Relaxed structures from a DFT study of Mo on Al's site in a stack of amorphous Al2O3 between Mo(110) electrodes

They can include metastable forms and reference structures, such as a clean host or a free molecule. Learned potentials proposed many of the starting structures, and made any amorphous part.

A periodic cell (Al65Mo81O99, net moment 2 μB), relaxed in r2SCAN:
245
Lattice="10.3305 0 0 -0.961 10.8722 0 0.2817 -0.5914 27.2371" pbc="T T T"
Mo 1.269 0.738 0.038
Mo 8.754 4.187 0.036
Mo 3.217 8.22 0.011
Mo 8.333 9.531 0.017
Mo 5.47 10.527 0.05
Mo 8.947 1.403 0.073
Mo 3.651 2.815 0.069
Mo 6.102 4.948 0.095
Mo 0.84 6.152 0.058
Mo 8.568 6.843 0.082
Mo 7.037 8.634 2.142
Mo 7.784 0.484 2.201
Mo 5.112 1.168 2.186
Mo 2.493 1.816 2.163
Mo -0.125 2.498 2.206
Mo 7.528 3.159 2.211
Mo 4.893 3.88 2.175
Mo 2.271 4.525 2.183
Mo -0.341 5.161 2.198
Mo 7.31 5.93 2.216
Mo 4.636 6.588 2.205
Mo 2.005 7.223 2.179
Mo -0.619 7.912 2.208
Mo 4.388 9.317 2.163
Mo 1.778 9.963 2.156
Mo -0.847 10.634 2.206
Mo 3.931 0.13 4.402
Mo 1.308 0.769 4.433
Mo 8.98 1.466 4.436
Mo 6.336 2.167 4.413
Mo 3.689 2.833 4.424
Mo 1.063 3.481 4.395
Mo 8.745 4.191 4.424
Mo 6.096 4.874 4.426
Mo 3.456 5.541 4.413
Mo 0.822 6.22 4.403
Mo 8.493 6.919 4.383
Mo 5.841 7.61 4.42
Mo 3.209 8.286 4.417
Mo 0.59 8.939 4.425
Mo 8.253 9.633 4.435
Mo 5.614 10.315 4.408
Mo 5.159 1.119 6.642
Mo -0.127 2.499 6.646
Mo 2.268 4.559 6.64
Mo -0.358 5.181 6.573
Mo 7.277 5.877 6.617
Mo 4.666 6.619 6.617
Mo -0.607 7.926 6.631
Mo 7.04 8.642 6.634
Mo 4.394 9.303 6.646
Mo -0.862 10.654 6.643
Mo 7.79 0.473 6.668
Mo 2.502 1.825 6.676
Mo 7.574 3.191 6.658
Mo 4.913 3.849 6.689
Mo 2.011 7.243 6.654
Mo 1.774 9.951 6.674
Mo 8.541 6.856 8.634
Mo 3.382 5.465 8.743
Mo 5.8 7.573 8.742
Mo 3.905 0.103 8.825
Mo 9.16 1.463 8.802
Mo 3.738 2.778 8.821
Mo 8.803 4.235 8.847
Mo 0.534 8.986 8.795
Mo 1.369 0.724 8.906
Mo 6.279 2.104 8.93
Mo 0.981 3.625 8.869
Mo 5.991 4.942 8.874
Mo 0.704 6.284 8.932
Mo 3.206 8.146 8.852
Mo 5.651 10.384 8.917
Mo 8.261 9.617 8.962
O 7.198 3.718 9.974
O 2.708 4.058 10.236
O 9.81 3.054 10.28
O 1.333 7.691 10.427
O 4.356 7.755 10.765
Al 7.818 0.542 11.031
O 1.16 1.031 11.04
Al 8.307 7.752 11.021
O 3.98 -0.195 11.051
Al 4.966 1.43 11.146
Al 4.433 9.522 11.146
Al 9.466 10.444 11.139
O 5.524 4.973 11.218
Al 5.343 6.612 11.637
Al 6.933 3.987 11.731
O 3.45 2.009 11.933
O 7.963 2.211 11.894
Al 2.591 3.499 11.896
Al 2.528 0.385 11.979
O 8.543 4.719 12.142
O 6.954 7.269 12.057
Al 0.806 8.038 12.091
Al 9.577 3.205 12.154
O 0.486 9.748 12.186
O 9.056 -0.104 12.301
O 9.522 7.334 12.389
O 0.955 3.683 12.557
O 5.861 1.068 12.752
O 4.054 9.417 12.941
Al 8.986 5.896 13.348
O 6.284 3.545 13.387
O 3.238 4.231 13.41
O 4.906 6.903 13.37
O 1.855 7.607 13.531
Al 7.365 2.092 13.6
O 2.993 0.246 13.748
Al 4.793 0.153 13.795
Al 6.614 7.391 13.807
Al 3.607 7.997 13.829
O 9.036 2.876 13.981
Al 7.886 10.362 13.986
Al 1.565 4.364 14.198
Al 4.751 3.761 14.259
O 0.135 5.611 14.275
O 7.011 8.939 14.312
O 7.616 6.088 14.494
O 7.719 0.715 14.69
O 10.413 -0.294 14.898
Al 1.864 -0.096 15.047
Al 1.144 6.853 15.06
O 4.557 2.272 15.158
O 1.018 3.155 15.301
O 4.343 10.459 15.349
O 5.151 5.122 15.377
O 2.355 5.625 15.458
O 3.783 7.887 15.602
Al 9.537 3.236 15.664
O 1.583 9.348 15.861
Al 6.882 -0.029 16.112
Al 6.839 5.28 16.064
Al 3.914 6.159 16.085
O 7.869 3.779 16.223
O 2.035 1.148 16.284
Al 3.715 1.666 16.541
Al 9.859 -0.037 16.581
Al 3.432 9.492 16.603
O 0.343 7.106 16.657
O 7.389 10.013 16.733
O 9.74 1.723 16.863
O 6.875 6.887 16.911
Al 1.37 2.739 17.077
O 0.091 4.131 17.235
O 6.681 1.298 17.274
Al 0.759 8.691 17.385
O 4.176 0.302 17.527
O 3.14 2.977 17.65
O 5.126 9.602 17.568
Al 6.942 2.988 17.665
O 6.079 4.51 17.699
O -0.414 9.965 17.657
Al 0.254 5.725 17.849
O 4.13 6.33 17.814
Mo 6.689 8.45 17.89
O 2.535 8.668 18.021
Al 5.625 0.391 18.62
Al 9.582 1.984 18.626
O 8.268 3.104 18.935
O 1.621 6.103 18.903
Al 3.025 7.149 18.875
O 0.913 2.38 19.017
Al 5.429 5.582 18.954
O 5.487 2.257 19.228
O 9.467 5.92 19.212
Al 3.9 3.037 19.254
O 0.411 8.418 19.257
O 9.428 0.44 19.382
O 7.938 8.642 19.366
O 5.726 7.307 19.511
Al 9.558 9.804 19.522
Al 2.13 9.589 19.64
Al 8.374 4.681 19.748
O 3.961 4.719 19.838
O 3.687 10.308 19.913
O 1.812 -0.134 20.038
O 6.86 0.382 19.974
O 6.704 4.981 20.15
Al 0.723 6.928 20.289
Al 1.547 1.55 20.468
O 2.557 8.011 20.451
O 3.195 2.168 20.665
Al 6.905 7.913 20.719
Al 8.447 -0.014 20.827
Al 6.415 1.904 20.871
O 9.047 9.963 21.344
Al 4.732 10.094 21.33
O 9.104 4.464 21.384
Al 3.189 5.018 21.438
O 6.427 9.439 21.443
O 8.123 1.737 21.547
O 1.844 6.104 21.623
O -0.399 7.443 21.606
O 5.611 3.277 21.684
O 0.554 1.98 21.948
Al 6.147 5.006 21.902
O 7.353 6.622 21.887
O 5.372 0.843 22.133
O 4.573 5.896 22.1
Al 9.322 2.863 22.166
Al 9.019 6.08 22.189
Al 4.149 2.409 22.277
Al 2.699 7.676 22.318
O 3.98 8.918 22.423
O 2.921 3.737 22.6
Al -0.406 9.064 22.658
O 1.259 8.297 23.39
O 1.419 -0.297 23.507
Al 0.704 1.289 23.687
O 6.164 4.752 23.727
O 8.43 8.84 23.698
O 9.232 3.453 23.807
Al 4.793 5.997 23.946
O 8.92 6.103 23.918
O 9.304 0.925 24.042
O 4.376 2.161 24.034
O 3.334 7.139 24.034
O 5.892 7.417 23.968
O 5.784 10.238 23.979
Al 5.505 0.707 24.081
Al 7.629 7.304 24.218
Al 4.643 8.786 24.175
Al 2.379 3.943 24.319
Al 7.509 10.254 24.276
O 1.161 5.299 24.416
O 3.35 10.213 24.643
O 6.734 1.977 24.657
O 1.473 2.487 24.707
Al 5.498 3.427 24.849
Al 1.561 9.789 24.754
O 3.926 4.676 24.89
Al 9.758 4.832 24.935
Al 1.679 7.021 24.869
Al 8.466 2.328 25.017
O 7.762 7.419 25.985
O 4.964 8.436 26
O 7.527 10.135 26.02
Mo 4.166 -0.368 27.12
Mo 1.287 2.807 27.068
Mo 3.768 4.985 27.122
Mo 0.895 8.382 27.121
Mo 6.572 1.691 27.18
Mo 6.1 7.023 27.22

A periodic cell (Al66Mo80O99), relaxed in r2SCAN:
245
Lattice="10.3305 0 0 -0.961 10.8722 0 0.2817 -0.5914 27.2371" pbc="T T T"
Mo 1.258 0.733 0.025
Mo 8.744 4.194 0.019
Mo 0.826 6.146 0.039
Mo 3.199 8.21 -0.001
Mo 5.459 10.546 0.043
Mo 8.939 1.412 0.063
Mo 3.641 2.815 0.06
Mo 6.095 4.955 0.086
Mo 8.554 6.846 0.056
Mo 7.026 8.637 2.126
Mo 4.376 9.325 2.149
Mo 1.766 9.965 2.144
Mo 7.773 0.492 2.19
Mo 5.101 1.176 2.178
Mo 2.482 1.818 2.151
Mo -0.137 2.503 2.193
Mo 7.519 3.168 2.199
Mo 4.883 3.886 2.165
Mo 2.26 4.529 2.172
Mo -0.351 5.167 2.182
Mo 7.3 5.935 2.203
Mo 4.627 6.593 2.194
Mo 1.997 7.225 2.168
Mo -0.63 7.917 2.196
Mo -0.86 10.641 2.197
Mo 3.921 0.135 4.393
Mo 1.297 0.774 4.423
Mo 8.968 1.471 4.426
Mo 6.326 2.171 4.404
Mo 3.678 2.838 4.415
Mo 1.052 3.486 4.385
Mo 8.734 4.196 4.416
Mo 6.084 4.878 4.416
Mo 3.447 5.546 4.404
Mo 0.811 6.224 4.395
Mo 8.482 6.923 4.372
Mo 5.83 7.616 4.408
Mo 3.198 8.29 4.409
Mo 0.579 8.942 4.414
Mo 8.241 9.638 4.425
Mo 5.604 10.32 4.397
Mo 5.15 1.123 6.63
Mo -0.137 2.502 6.641
Mo 2.258 4.563 6.634
Mo -0.368 5.186 6.566
Mo 7.268 5.885 6.609
Mo 4.655 6.623 6.614
Mo 2 7.246 6.647
Mo -0.619 7.93 6.624
Mo 7.028 8.649 6.625
Mo 4.384 9.305 6.64
Mo -0.874 10.658 6.631
Mo 7.78 0.478 6.663
Mo 2.492 1.83 6.667
Mo 7.564 3.198 6.651
Mo 4.903 3.854 6.682
Mo 1.763 9.954 6.666
Mo 8.526 6.864 8.629
Mo 3.369 5.467 8.741
Mo 5.785 7.578 8.739
Mo 3.898 0.107 8.815
Mo 9.154 1.469 8.797
Mo 3.73 2.779 8.814
Mo 8.789 4.241 8.847
Mo 0.519 8.99 8.784
Mo 1.358 0.727 8.902
Mo 6.272 2.11 8.922
Mo 0.969 3.632 8.867
Mo 5.981 4.946 8.877
Mo 0.69 6.287 8.928
Mo 3.194 8.147 8.851
Mo 5.648 10.398 8.914
Mo 8.247 9.616 8.956
O 7.186 3.716 9.976
O 2.701 4.046 10.229
O 9.801 3.065 10.275
O 1.324 7.694 10.41
O 4.37 7.781 10.743
O 3.969 -0.203 11.01
O 1.171 1.021 11.016
Al 8.291 7.738 11.035
Al 7.803 0.557 11.054
Al 4.961 1.424 11.141
Al 9.462 10.445 11.133
O 5.515 4.988 11.193
Al 4.435 9.54 11.18
Al 5.317 6.62 11.647
Al 6.925 4.007 11.737
O 3.444 1.992 11.916
O 7.974 2.221 11.898
Al 2.584 3.484 11.898
Al 2.529 0.365 11.981
O 8.53 4.743 12.147
O 6.935 7.253 12.057
Al 0.798 8.027 12.09
Al 9.568 3.231 12.172
O 0.48 9.738 12.154
O 9.058 -0.099 12.288
O 9.508 7.334 12.38
O 0.948 3.693 12.547
O 5.871 1.062 12.722
O 4.032 9.462 12.944
O 6.275 3.535 13.368
O 3.244 4.195 13.402
Al 8.966 5.912 13.379
O 4.872 6.929 13.358
O 1.845 7.621 13.519
Al 7.381 2.106 13.614
O 2.976 0.232 13.743
Al 4.785 0.238 13.848
Al 6.584 7.393 13.817
Al 3.588 8.044 13.837
O 9.023 2.915 13.996
Al 7.892 10.367 13.982
Al 1.567 4.374 14.2
Al 4.755 3.74 14.262
O 0.128 5.629 14.275
O 6.984 8.957 14.257
O 7.606 6.128 14.526
O 7.726 0.714 14.687
O 10.417 -0.293 14.883
Al 1.87 -0.131 15.064
O 4.563 2.178 15.082
Al 1.157 6.862 15.074
O 1.009 3.156 15.29
O 5.154 5.104 15.348
O 4.364 10.432 15.346
O 2.366 5.615 15.394
O 3.774 7.882 15.59
Al 9.537 3.28 15.691
O 1.597 9.315 15.868
Al 3.913 6.152 16.049
Al 6.906 -0.088 16.114
Al 6.81 5.351 16.151
O 2.046 1.139 16.268
O 7.885 3.837 16.268
Al 3.73 1.632 16.526
Al 9.858 -0.033 16.575
Al 3.499 9.452 16.64
O 0.411 7.076 16.691
O 7.432 9.926 16.683
O 9.739 1.737 16.858
O 6.715 6.902 17.047
Al 1.382 2.731 17.066
O 6.733 1.263 17.255
O 0.172 4.152 17.261
Al 0.793 8.668 17.41
O 4.212 0.285 17.514
O 3.16 2.947 17.622
O 5.187 9.536 17.558
O -0.384 9.977 17.623
Al 6.919 2.966 17.672
O 5.989 4.438 17.673
Al 6.754 8.544 17.661
O 4.05 6.269 17.75
Al 0.42 5.726 17.928
O 2.57 8.688 18.083
Al 5.674 0.318 18.587
Al 9.567 1.985 18.624
Al 5.36 5.622 18.846
O 8.253 3.12 18.948
O 0.901 2.374 19.017
O 1.764 6.208 18.987
Al 3.279 7.248 19.016
O 5.529 2.238 19.191
Al 3.941 3.018 19.219
O 0.333 8.415 19.219
O 7.566 8.571 19.246
O 9.392 0.407 19.314
O 9.598 5.888 19.269
Al 9.562 9.829 19.473
Al 2.116 9.647 19.641
Al 8.367 4.741 19.685
O 5.06 7.277 19.737
O 3.972 4.665 19.833
O 3.685 10.322 19.915
O 1.779 -0.107 20.022
O 6.858 0.364 19.956
O 6.702 5.19 20.033
Al 0.793 7.006 20.309
Al 1.561 1.579 20.462
O 3.23 2.145 20.64
Al 6.586 7.874 20.579
O 2.38 8.148 20.576
Al 8.405 -0.124 20.746
Al 6.458 1.897 20.822
O 9.009 9.923 21.272
Al 4.695 10.106 21.342
O 8.956 4.483 21.383
Al 3.195 5.04 21.396
O 8.139 1.69 21.523
O 6.348 9.405 21.451
O 5.688 3.303 21.626
O -0.375 7.465 21.627
O 1.88 6.136 21.677
Al 6.155 5.054 21.842
O 0.544 2.019 21.93
O 7.268 6.694 21.856
O 5.384 0.868 22.129
Al 9.281 2.877 22.117
O 4.568 5.876 22.118
Al 8.94 6.143 22.105
Al 4.194 2.441 22.222
Al 2.655 7.717 22.35
O 3.936 8.958 22.471
O 2.932 3.739 22.555
Al -0.451 9.068 22.613
O 1.396 -0.278 23.457
O 1.23 8.31 23.474
Al 0.689 1.316 23.648
O 6.161 4.761 23.715
O 8.411 8.862 23.687
O 9.232 3.448 23.78
Al 4.78 5.996 23.925
O 8.884 6.114 23.854
O 4.386 2.194 23.998
O 5.862 7.425 23.994
O 5.76 10.251 24.003
Al 5.493 0.726 24.054
O 9.303 0.93 24.058
O 3.325 7.153 24.064
Al 7.602 7.318 24.169
Al 4.626 8.794 24.183
Al 2.376 3.945 24.257
Al 7.491 10.267 24.263
O 1.151 5.295 24.432
O 6.725 1.981 24.682
O 1.475 2.494 24.695
Al 1.528 9.812 24.713
O 3.323 10.252 24.677
Al 5.493 3.447 24.816
O 3.905 4.678 24.886
Al 9.724 4.855 24.871
Al 1.665 7.02 24.863
Al 8.467 2.334 24.991
O 7.754 7.422 25.957
O 4.943 8.458 26.014
O 7.514 10.146 26.016
Mo 1.282 2.807 27.046
Mo 4.154 -0.36 27.087
Mo 3.76 4.987 27.105
Mo 0.876 8.384 27.134
Mo 6.563 1.704 27.162
Mo 6.093 7.034 27.202
Mo 8.604 8.941 27.234

A periodic cell (Al65Mo81O99, net moment 2 μB), relaxed in HSE06:
245
Lattice="10.3305 0 0 -0.961 10.8722 0 0.2817 -0.5914 27.2371" pbc="T T T"
Mo 5.813 7.608 0.004
Mo 3.214 8.205 0.046
Mo 8.288 9.526 0.026
Mo 1.243 0.725 0.057
Mo 8.93 1.384 0.09
Mo 3.618 2.794 0.104
Mo 8.724 4.174 0.062
Mo 6.085 4.949 0.122
Mo 0.81 6.14 0.1
Mo 8.523 6.845 0.092
Mo 5.447 10.496 0.072
Mo 7.026 8.631 2.143
Mo 7.769 0.487 2.197
Mo 5.093 1.164 2.196
Mo 2.477 1.818 2.174
Mo -0.141 2.499 2.212
Mo 7.513 3.153 2.212
Mo 4.879 3.877 2.182
Mo 2.257 4.527 2.208
Mo -0.353 5.166 2.199
Mo 7.29 5.926 2.214
Mo 4.622 6.588 2.224
Mo 1.99 7.219 2.19
Mo -0.644 7.913 2.212
Mo 4.373 9.311 2.175
Mo 1.757 9.964 2.17
Mo -0.863 10.634 2.214
Mo 3.92 0.134 4.4
Mo 1.297 0.769 4.435
Mo 8.966 1.466 4.428
Mo 6.329 2.162 4.406
Mo 3.675 2.833 4.427
Mo 1.047 3.481 4.386
Mo 8.732 4.194 4.423
Mo 6.085 4.87 4.424
Mo 3.444 5.537 4.407
Mo 0.807 6.224 4.405
Mo 8.484 6.92 4.377
Mo 5.832 7.609 4.417
Mo 3.194 8.291 4.422
Mo 0.582 8.938 4.421
Mo 8.239 9.638 4.434
Mo 5.602 10.313 4.404
Mo 5.152 1.119 6.626
Mo -0.132 2.504 6.633
Mo 7.571 3.199 6.637
Mo 2.264 4.571 6.638
Mo -0.365 5.183 6.554
Mo 7.273 5.879 6.605
Mo 4.668 6.624 6.599
Mo 2.01 7.248 6.643
Mo -0.608 7.933 6.619
Mo 7.031 8.646 6.617
Mo 4.391 9.305 6.631
Mo -0.865 10.659 6.622
Mo 7.788 0.482 6.657
Mo 2.496 1.83 6.661
Mo 4.912 3.848 6.673
Mo 1.766 9.956 6.668
Mo 8.554 6.869 8.595
Mo 3.388 5.458 8.712
Mo 5.786 7.571 8.702
Mo 3.903 0.119 8.793
Mo 9.167 1.472 8.764
Mo 3.739 2.788 8.783
Mo 0.965 3.633 8.831
Mo 8.811 4.234 8.814
Mo 6 4.937 8.831
Mo 3.219 8.151 8.807
Mo 0.538 8.997 8.757
Mo 1.369 0.728 8.882
Mo 6.274 2.117 8.896
Mo 0.683 6.305 8.926
Mo 8.265 9.635 8.93
Mo 5.656 10.413 8.88
O 7.206 3.724 9.93
O 9.815 3.068 10.238
O 2.712 4.065 10.178
O 1.328 7.687 10.387
O 4.401 7.774 10.697
O 4.002 -0.192 11.011
Al 7.829 0.555 11.013
O 1.175 1.021 10.99
Al 8.348 7.75 10.982
Al 4.98 1.441 11.108
Al 4.459 9.536 11.1
Al 9.473 10.446 11.117
O 5.564 5.018 11.162
Al 5.384 6.649 11.6
Al 6.952 4.014 11.685
Al 2.621 3.508 11.846
Al 2.549 0.388 11.937
O 3.454 2.011 11.874
O 8.004 2.235 11.867
O 6.984 7.323 12.025
Al 9.604 3.244 12.122
O 8.557 4.752 12.108
Al 0.828 8.05 12.065
O 0.509 9.756 12.148
O 9.06 -0.109 12.287
O 9.552 7.339 12.364
O 0.99 3.711 12.511
O 5.881 1.083 12.702
O 4.091 9.412 12.904
O 6.305 3.572 13.343
Al 9.009 5.912 13.332
O 4.943 6.938 13.328
O 3.288 4.228 13.354
O 1.877 7.633 13.517
Al 7.412 2.152 13.565
Al 4.835 0.138 13.742
O 3.039 0.257 13.705
Al 6.648 7.44 13.766
Al 3.635 8.009 13.824
O 9.074 2.948 13.96
Al 7.917 10.404 13.994
Al 4.791 3.803 14.249
Al 1.627 4.371 14.154
O 0.16 5.608 14.256
O 7.074 8.956 14.351
O 7.647 6.151 14.48
O 7.736 0.783 14.648
O 0.15 -0.209 14.847
Al 1.945 -0.064 15.039
Al 1.185 6.833 15.035
O 4.597 2.36 15.202
O 1.08 3.18 15.269
O 5.213 5.178 15.35
O 4.383 10.526 15.324
O 2.434 5.642 15.365
Al 9.628 3.355 15.636
O 3.862 7.917 15.591
O 1.706 9.411 15.874
Al 6.889 0.127 16.102
Al 6.88 5.336 16.059
Al 3.953 6.182 16.077
O 7.949 3.879 16.186
O 2.085 1.189 16.265
Al 9.984 0.12 16.532
Al 3.762 1.699 16.562
O 0.47 7.139 16.637
Al 3.51 9.532 16.615
O 7.466 10.226 16.646
O 9.822 1.854 16.878
O 7.001 6.878 17.007
Al 1.4 2.79 17.086
O 0.244 4.25 17.194
O 6.729 1.407 17.317
Al 0.863 8.723 17.368
O 4.26 0.33 17.53
O 5.255 9.687 17.516
O -0.313 10.041 17.542
Al 7.075 3.098 17.601
Mo 6.899 8.586 17.588
O 3.159 2.939 17.715
O 6.113 4.536 17.719
O 4.166 6.292 17.783
Al 0.397 5.805 17.913
O 2.645 8.703 18.088
Al 5.686 0.42 18.664
Al 9.59 2.042 18.672
O 8.334 3.234 18.877
Al 5.32 5.5 19.032
O 1.75 6.255 18.989
Al 3.276 7.223 19.017
O 0.908 2.467 19.063
O 0.37 8.455 19.136
O 7.901 8.964 19.113
O 9.524 5.973 19.18
Al 3.865 2.911 19.348
O 9.451 0.488 19.367
O 5.448 2.139 19.368
Al -0.682 9.901 19.386
Al 2.142 9.686 19.637
Al 8.39 4.781 19.757
O 3.933 4.582 19.889
O 3.735 10.301 19.915
O 1.807 -0.052 19.95
O 4.863 7.119 19.955
O 6.924 0.307 20.108
O 6.692 5.043 20.191
Al 0.783 7.088 20.301
Al 7.448 10.177 20.433
Al 1.455 1.58 20.505
O 2.242 8.267 20.673
O 3.122 2.105 20.772
Al 6.408 1.898 20.954
O 9.056 9.891 21.227
Al 4.79 10.103 21.309
O 9.181 4.636 21.382
O 6.31 9.127 21.351
Al 3.253 5.037 21.471
O 7.969 2.239 21.55
O -0.366 7.482 21.638
Al 5.626 7.506 21.642
O 5.486 3.258 21.732
O 1.966 6.165 21.663
O 0.493 2.037 21.982
Al 6.231 4.844 22.017
O 7.205 6.515 22.09
O 5.358 0.785 22.178
Al 9.312 3.031 22.16
O 4.692 5.885 22.192
Al 8.949 6.195 22.174
Al 4.068 2.394 22.328
O 4.146 8.667 22.334
Al 2.571 7.723 22.389
Al -0.471 9.091 22.613
O 2.917 3.788 22.657
O 1.348 -0.279 23.485
O 1.235 8.321 23.519
Al 0.626 1.316 23.685
O 8.376 8.865 23.673
O 9.223 3.502 23.852
O 6.118 4.661 23.863
O 8.951 6.167 23.924
O 5.846 7.423 23.902
O 5.75 10.184 23.966
Al 5.471 0.659 24.078
O 9.241 0.946 24.071
O 4.325 2.099 24.07
Al 4.783 5.933 24.098
O 3.331 7.134 24.091
Al 7.611 7.305 24.193
Al 4.59 8.758 24.242
Al 7.47 10.268 24.285
Al 2.318 3.945 24.353
O 1.149 5.322 24.501
O 3.312 10.134 24.534
O 6.682 1.91 24.741
O 1.427 2.482 24.734
Al 1.501 9.818 24.755
Al 5.422 3.333 24.932
Al 9.728 4.885 24.949
Al 8.419 2.348 25.011
O 3.861 4.628 24.972
Al 1.684 7.029 24.953
O 7.72 7.42 25.977
O 4.97 8.398 26.021
O 7.495 10.142 26.038
Mo 1.259 2.802 27.111
Mo 4.142 -0.389 27.191
Mo 6.546 1.662 27.204
Mo 3.746 4.977 27.163
Mo 0.872 8.393 27.186
